Computed properties of KRb3Br4F4 (Amm2)

This crystal was modelled from RbClF (I4/mmm; itself a constructed crystal) by replacing 25% of the Rb by K in an ordered pattern, then replacing Cl by Br.

Method
Structure relaxed by r2SCAN in our DFT code. Also run on that structure: the hybrid HSE06 (VASP). Relaxed separately: PBEsol (our DFT code).

Computing times, on virtual CPUs of a shared AMD EPYC server
Method | k-points | One run
r2SCAN (our DFT code) | 5×5×5 | 2 min on 1 CPU
PBEsol (our DFT code) | 5×5×5 | 80 s on 1 CPU
r2SCAN+D3(BJ)-ATM (our DFT code) | 5×5×5 | 71 s on 1 CPU
DD-r2SCANH (our DFT code) | 3×3×3 | 1.8 min on 2 CPUs
HSE06 (VASP) | 3×3×3 | not given
One run is the wall time to compute the 12-atom cell from scratch, at fixed geometry with those k-points, plus any analysis of its bands, orbitals and charges, which differs between methods. One run of DD-r2SCANH (our DFT code) leaves out the run for its permittivity.

The formation energy's elemental references include the Br2 molecule.

Properties
Band gap (eV): r2SCAN gives 2.49, HSE06 gives 3.48, PBEsol gives 2.17
Formation energy (eV/atom): r2SCAN gives −2.016, PBEsol gives −1.887
Volume per atom (Å³): r2SCAN gives 26.07, PBEsol gives 25.61
Mean static permittivity: r2SCAN gives 8.2, PBEsol gives 9.0

In r2SCAN the gap is indirect; the valence edge is mainly Br p; the conduction edge is mainly Br p. The hybrid DD-r2SCANH in our DFT code disagrees on the band gap, giving 5.36 eV. The machine-learned potential SevenNet-l3i5 disagrees on the volume per atom, giving 27.92 Å³.

Stability
At 0 K, r2SCAN finds no imaginary vibration at the zone centre, though the machine-learned potential SevenNet-l3i5 finds it unstable, with imaginary vibration in a supercell of 48 atoms (down to 34i cm⁻¹).

Structure
The crystal is orthorhombic (Amm2). Its primitive cell in POSCAR format:
KRb3Br4F4
1.0
0 5.6519 0
0 0 -5.6519
-9.7944 0 2.8259
F Br K Rb
4 4 1 3
Direct
0 0.308 0.6159
0.5 0.8128 0.6257
0.5 0.1874 0.3748
0 0.6851 0.3702
0 0.4396 0.8792
0.5 0.9409 0.8817
0.5 0.0622 0.1245
0 0.5609 0.1218
0 0.176 0.3519
0.5 0.6728 0.3457
0.5 0.3276 0.6552
0 0.8267 0.6534